Relaxed structures: Fe3GeTe2

One point defect at a time was put into Fe3GeTe2: Fe vacancy (11-fold site); Fe vacancy (10-fold site). The perfect cell has 36 atoms. Its lattice was held, and the atoms relaxed.

A neutral Fe vacancy (11-fold site) in Fe3GeTe2 (P63/mmc), 36-atom cell, spin-polarized, relaxed in rVV10:
{"group": "P-62m", "cell": {"a": 7.052, "c": 16.644}, "sites": [["Fe", "2c", "1/3", "2/3", 0], ["Fe", "3g", 0, 0.3333, 0.5], ["Fe", "6i", 0, 0.6598, 0.0721], ["Fe", "6i", 0, 0.6663, 0.4254], ["Ge", "1b", 0, 0, 0.5], ["Ge", "2d", "1/3", "2/3", 0.5], ["Ge", "3f", 0, 0.2999, 0], ["Te", "2e", 0, 0, 0.1518], ["Te", "4h", "1/3", "2/3", 0.1565], ["Te", "6i", 0, 0.3319, 0.3424]]}

A neutral Fe vacancy (10-fold site) in Fe3GeTe2 (P63/mmc), 36-atom cell, spin-polarized, relaxed in rVV10:
{"group": "P31m", "cell": {"a": 7.052, "c": 16.644}, "sites": [["Fe", "1a", 0, 0, 0.3183], ["Fe", "1a", 0, 0, 0.6766], ["Fe", "1a", 0, 0, 0.8258], ["Fe", "2b", "1/3", "2/3", 0.174], ["Fe", "2b", "1/3", "2/3", 0.3237], ["Fe", "2b", "1/3", "2/3", 0.6769], ["Fe", "2b", "1/3", "2/3", 0.8261], ["Fe", "3c", 0, 0.3377, 0.2516], ["Fe", "3c", 0, 0.6664, 0.751], ["Ge", "3c", 0, 0.3331, 0.7518], ["Ge", "3c", 0, 0.6724, 0.2435], ["Te", "3c", 0, 0.3304, 0.4064], ["Te", "3c", 0, 0.345, 0.0937], ["Te", "3c", 0, 0.666, 0.5938], ["Te", "3c", 0, 0.6675, 0.909]]}
